Relaxed surfaces of Ti3NbIn2N2 (P3m1)

Miller indices refer to the conventional cell with roughly a = 3.1 Å, c = 14.0 Å. A slab's termination, or an adsorbate's site, needn't be the most stable one. Unless it was free, the lattice is the bulk crystal's, which may come from another functional.

A (0001) slab (2 In, 2 N, 1 Nb and 3 Ti atoms), relaxed in PBEsol with the first 3 atoms held:
8
Lattice="3.0792 0 0 -1.5396 2.6666 0 0 0 26.3564" pbc="T T F"
N 1.54 0.889 10.828
Ti 0 1.778 11.906
In 0 0 14.266
In 0 1.778 7.341
Ti 0 0 9.754
Nb 0 1.778 16.69
N 1.54 0.889 17.962
Ti 0 0 18.944

A (0001) slab (2 In, 2 N, 1 Nb and 3 Ti atoms), relaxed in PBEsol with the first 3 atoms held:
8
Lattice="3.0792 0 0 -1.5396 2.6666 0 0 0 26.3582" pbc="T T F"
In 0 0 11.9
Nb 0 1.778 14.317
N 1.54 0.889 15.57
Ti 0 0 7.389
N 1.54 0.889 8.448
Ti 0 1.778 9.535
Ti 0 0 16.602
In 0 1.778 19.028

A (10-10) slab (8 In, 8 N, 4 Nb and 12 Ti atoms), relaxed in PBEsol with the first 16 atoms held:
32
Lattice="3.0792 0 0 0 13.9445 0 0 0 26.3354" pbc="T T F"
In 0 2.358 10.946
Ti 0 6.874 10.946
Nb 0 11.651 10.946
N 1.54 5.795 11.834
N 1.54 12.904 11.834
Ti 0 4.724 12.723
In 0 9.234 12.723
Ti 0 13.934 12.723
In 1.54 2.358 13.612
Ti 1.54 6.874 13.612
Nb 1.54 11.651 13.612
N 0 5.795 14.501
N 0 12.904 14.501
Ti 1.54 4.724 15.39
In 1.54 9.234 15.39
Ti 1.54 13.934 15.39
In 0 9.256 7.322
Ti 1.54 6.903 8.462
Nb 1.54 11.627 8.468
N 0 5.753 9.114
N 0 12.934 9.09
Ti 1.54 13.883 10.035
Ti 1.54 4.759 10.069
In 1.54 9.226 10.06
Nb 0 11.703 16.234
In 0 2.356 16.273
Ti 0 6.845 16.254
N 1.54 5.853 17.214
N 1.54 12.801 17.247
Ti 0 0.001 17.864
Ti 0 4.703 17.862
In 1.54 2.356 18.998

A (10-11) slab (8 In, 8 N, 4 Nb and 12 Ti atoms), relaxed in PBEsol with the first 13 atoms held:
32
Lattice="3.0792 0 0 1.5396 14.1972 0 0 0 26.1303" pbc="T T F"
N 1.54 11.839 11.118
In 3.079 8.068 11.301
Ti 1.54 5.583 11.731
Ti 3.079 12.685 12.184
N 3.079 4.357 12.402
Nb 1.54 10.275 12.628
Ti 1.54 3.137 13.073
In 3.079 0.646 13.502
N 3.079 11.339 13.737
In 1.54 7.567 13.92
Ti 3.079 5.082 14.35
Ti 1.54 12.184 14.803
N 1.54 3.856 15.021
Nb 1.54 11.205 7.698
In 1.54 8.415 8.418
N 3.079 12.355 8.482
Ti 3.079 6.054 9.303
Ti 1.54 13.136 9.573
N 1.54 4.813 9.734
Nb 3.079 10.717 10.038
Ti 3.079 3.664 10.474
In 1.54 1.183 10.675
Nb 3.079 9.812 15.282
Ti 3.079 2.62 15.67
In 1.54 0.135 16.107
N 1.54 10.756 16.422
In 3.079 7.101 16.671
Ti 1.54 4.549 16.941
Ti 3.079 11.732 17.262
N 3.079 3.386 17.685
Ti 1.54 2.137 18.106
In 1.54 13.83 18.8

A (01-11) slab (8 In, 8 N, 4 Nb and 12 Ti atoms), relaxed in PBEsol with the first 13 atoms held:
32
Lattice="3.0792 0 0 -1.5396 14.1972 0 0 0 26.1038" pbc="T T F"
N 1.54 13.509 11.066
Ti 0 7.419 11.326
Ti 1.54 0.491 11.746
In 0 2.984 12.174
N 1.54 6.527 12.401
In 0 10.072 12.628
Nb 1.54 12.612 13.047
Ti 0 5.642 13.475
N 0 14.01 13.685
Ti 1.54 7.92 13.945
Ti 0 0.992 14.365
In 1.54 3.485 14.793
N 0 7.028 15.02
In 0 9.072 7.315
Nb 1.54 11.596 8.023
N 0 12.985 8.384
Ti 1.54 6.988 8.858
Ti 1.54 14.103 9.116
In 1.54 2.467 9.415
N 0 6.015 9.737
In 1.54 9.553 10.029
Nb 0 12.1 10.472
Ti 1.54 5.156 10.815
In 1.54 10.648 15.466
Nb 0 13.18 15.623
Ti 1.54 6.08 16.092
N 0 0.247 16.405
Ti 0 8.395 16.52
Ti 1.54 1.469 16.802
In 0 3.834 17.638
N 1.54 7.594 17.631
Ti 0 6.581 18.395

A (10-12) slab (10 In, 10 N, 5 Nb and 15 Ti atoms), relaxed in PBEsol with the first 14 atoms held:
40
Lattice="3.0792 0 0 0 14.9296 0 0 0 27.2188" pbc="T T F"
In 0 13.957 11.542
Ti 1.54 1.555 11.557
Nb 1.54 8.66 12.371
Ti 0 11.11 12.357
Ti 0 3.245 13.155
In 1.54 5.767 13.168
N 1.54 1.92 13.6
N 0 9.512 13.649
Ti 0 0.602 14.048
In 1.54 13.004 14.033
Ti 1.54 10.157 14.847
Nb 0 7.707 14.862
Ti 1.54 2.292 15.646
In 0 4.815 15.659
Nb 1.54 10.45 7.652
In 1.54 7.572 7.875
Ti 0 5.08 8.371
N 1.54 3.786 8.583
N 0 11.402 8.651
In 1.54 14.926 8.936
Ti 0 2.524 9.11
Ti 1.54 12.049 9.826
Nb 0 9.555 9.902
In 0 6.753 10.625
Ti 1.54 4.196 10.705
N 0 2.865 11.129
N 1.54 10.464 11.158
N 0 0.978 16.074
N 1.54 8.568 16.125
Ti 1.54 14.577 16.5
In 0 12.009 16.56
Nb 1.54 6.786 17.354
Ti 0 9.227 17.354
Ti 0 1.325 18.091
In 1.54 3.877 18.284
N 1.54 0.057 18.619
N 0 7.507 18.652
Ti 0 13.689 18.829
In 1.54 11.185 19.261
Ti 1.54 8.312 19.58
